Relaxed structures: Fm-3m Ag(100) on P6/mmm YSi2(11-20)

10 cells of Ag(100) on 3 of YSi2(11-20), with [001] along [1-101]; the film is strained by +2.1% and −1.3% in the plane and −0.5% along its normal. The learned potential PET-MAD placed the film on the substrate, for up to three pairs of terminations. DFT then relaxed up to 6 Å on each side of the interface, with the rest of the substrate held and the rest of the film rigid, and the same atoms of each slab alone.

The interface (Ag60Si36Y18), relaxed in r2SCAN+rVV10:
114
Lattice="3.9753 7.0437 0 -7.9507 7.0437 0 0 0 35.84" pbc="T T F"
Si -5.966 5.827 6.64
Si -1.99 5.827 6.64
Si 1.985 5.827 6.64
Si -5.964 8.275 6.636
Si -1.988 8.275 6.636
Si 1.987 8.275 6.636
Y -3.98 3.533 6.905
Y -0.005 3.533 6.905
Y -3.98 10.577 6.905
Y -0.003 0.005 8.695
Si -1.99 2.324 8.72
Si -1.992 4.73 8.724
Si 1.983 4.73 8.724
Y -3.978 7.049 8.695
Y -0.003 7.049 8.695
Si -5.965 9.368 8.72
Si -1.99 9.368 8.72
Si -1.992 11.773 8.724
Si -5.96 5.884 10.742
Si -1.984 5.884 10.742
Si 1.991 5.884 10.742
Si -5.964 8.21 10.739
Si -1.989 8.21 10.739
Si 1.986 8.21 10.739
Y -3.977 3.525 10.751
Y -0.002 3.525 10.751
Y -3.977 10.569 10.751
Si -1.987 2.365 12.744
Si -1.987 4.694 12.749
Si 1.976 4.688 12.738
Y -3.973 7.04 12.705
Y 0.002 7.047 12.716
Y 3.97 7.047 12.699
Si -5.968 9.412 12.73
Si -1.985 9.389 12.741
Si -1.983 11.71 12.722
Y -3.969 3.515 14.745
Si -5.964 5.854 14.703
Si 1.991 5.869 14.749
Si -5.982 8.23 14.729
Y -3.975 10.559 14.712
Y -0.007 3.536 14.752
Si -1.975 5.845 14.78
Si -1.994 8.22 14.759
Si 1.988 8.24 14.753
Y -4.031 7.013 16.545
Y -7.921 7.032 16.563
Y 0.022 7.077 16.601
Si -1.904 2.342 16.842
Si 2.011 4.714 16.824
Si -5.92 9.383 16.809
Si -2.054 9.35 16.839
Si -2.032 11.724 16.761
Si -2.007 4.758 16.905
Ag 0.32 4.495 18.852
Ag -3.927 9.242 18.866
Ag -5.897 5.787 19.013
Ag 2.326 7.947 19.035
Ag -6.748 8.598 19.048
Ag -4.754 12.178 19.032
Ag -1.13 9.955 19.13
Ag -2.395 3.652 19.205
Ag -3.053 6.405 19.254
Ag -0.39 7.222 19.473
Ag -7.728 6.853 21.041
Ag -5.724 10.362 21.04
Ag -0.51 2.627 21.098
Ag -4.94 7.556 21.067
Ag -3 11.064 21.057
Ag -4.201 4.707 21.177
Ag 1.46 6.084 21.156
Ag -2.233 8.311 21.221
Ag -1.337 5.341 21.257
Ag 0.651 9.008 21.253
Ag -5.964 5.805 23.122
Ag 2.448 7.881 23.142
Ag -6.725 8.584 23.114
Ag -4.717 12.122 23.134
Ag -2.348 3.66 23.213
Ag 0.473 4.341 23.183
Ag -3.179 6.489 23.159
Ag -0.365 7.189 23.16
Ag -3.996 9.326 23.164
Ag -1.201 10.034 23.19
Ag -0.57 2.613 25.192
Ag -4.148 4.726 25.192
Ag -1.365 5.43 25.192
Ag 1.418 6.134 25.192
Ag -4.943 7.543 25.192
Ag -2.16 8.248 25.192
Ag 0.623 8.952 25.192
Ag -5.738 10.361 25.192
Ag -2.955 11.065 25.192
Ag -3.75 13.883 25.192
Ag -2.363 3.667 27.23
Ag 0.42 4.372 27.23
Ag -5.94 5.781 27.23
Ag -3.158 6.485 27.23
Ag -0.375 7.189 27.23
Ag 2.408 7.894 27.23
Ag -6.735 8.598 27.23
Ag -3.953 9.302 27.23
Ag -1.17 10.007 27.23
Ag -4.748 12.12 27.23
Ag -0.575 2.612 29.227
Ag -4.153 4.726 29.227
Ag -1.37 5.43 29.227
Ag 1.413 6.134 29.227
Ag -4.948 7.543 29.227
Ag -2.165 8.248 29.227
Ag 0.618 8.952 29.227
Ag -5.743 10.361 29.227
Ag -2.96 11.065 29.227
Ag -3.755 13.883 29.227

The strained slab of Fm-3m Ag(100) alone (Ag60), relaxed in r2SCAN+rVV10:
60
Lattice="3.9753 7.0437 0 -7.9507 7.0437 0 0 0 24" pbc="T T F"
Ag -2.362 3.666 6.967
Ag 0.421 4.37 6.967
Ag -5.94 5.779 6.967
Ag -3.157 6.483 6.967
Ag -0.375 7.188 6.967
Ag 2.408 7.892 6.967
Ag -6.735 8.597 6.967
Ag -3.952 9.301 6.967
Ag -1.17 10.005 6.967
Ag -4.747 12.118 6.967
Ag -0.573 2.609 8.962
Ag -4.151 4.722 8.962
Ag -1.368 5.426 8.962
Ag 1.415 6.131 8.962
Ag -4.946 7.54 8.962
Ag -2.163 8.244 8.962
Ag 0.62 8.948 8.962
Ag -5.741 10.357 8.962
Ag -2.958 11.061 8.962
Ag -3.753 13.879 8.962
Ag -2.361 3.665 10.972
Ag 0.422 4.37 10.972
Ag -5.939 5.779 10.972
Ag -3.156 6.483 10.972
Ag -0.373 7.187 10.972
Ag 2.41 7.892 10.972
Ag -6.734 8.596 10.972
Ag -3.951 9.3 10.972
Ag -1.168 10.005 10.972
Ag -4.746 12.118 10.972
Ag -0.571 2.609 13.014
Ag -4.148 4.722 13.014
Ag -1.366 5.426 13.014
Ag 1.417 6.13 13.014
Ag -4.944 7.539 13.014
Ag -2.161 8.244 13.014
Ag 0.622 8.948 13.014
Ag -5.739 10.357 13.014
Ag -2.956 11.061 13.014
Ag -3.751 13.879 13.014
Ag -2.363 3.663 15.052
Ag 0.42 4.368 15.052
Ag -5.941 5.777 15.052
Ag -3.158 6.481 15.052
Ag -0.376 7.185 15.052
Ag 2.407 7.89 15.052
Ag -6.736 8.594 15.052
Ag -3.953 9.298 15.052
Ag -1.171 10.003 15.052
Ag -4.748 12.116 15.052
Ag -0.576 2.608 17.048
Ag -4.154 4.722 17.048
Ag -1.371 5.426 17.048
Ag 1.412 6.13 17.048
Ag -4.949 7.539 17.048
Ag -2.166 8.243 17.048
Ag 0.617 8.948 17.048
Ag -5.744 10.357 17.048
Ag -2.961 11.061 17.048
Ag -3.756 13.879 17.048
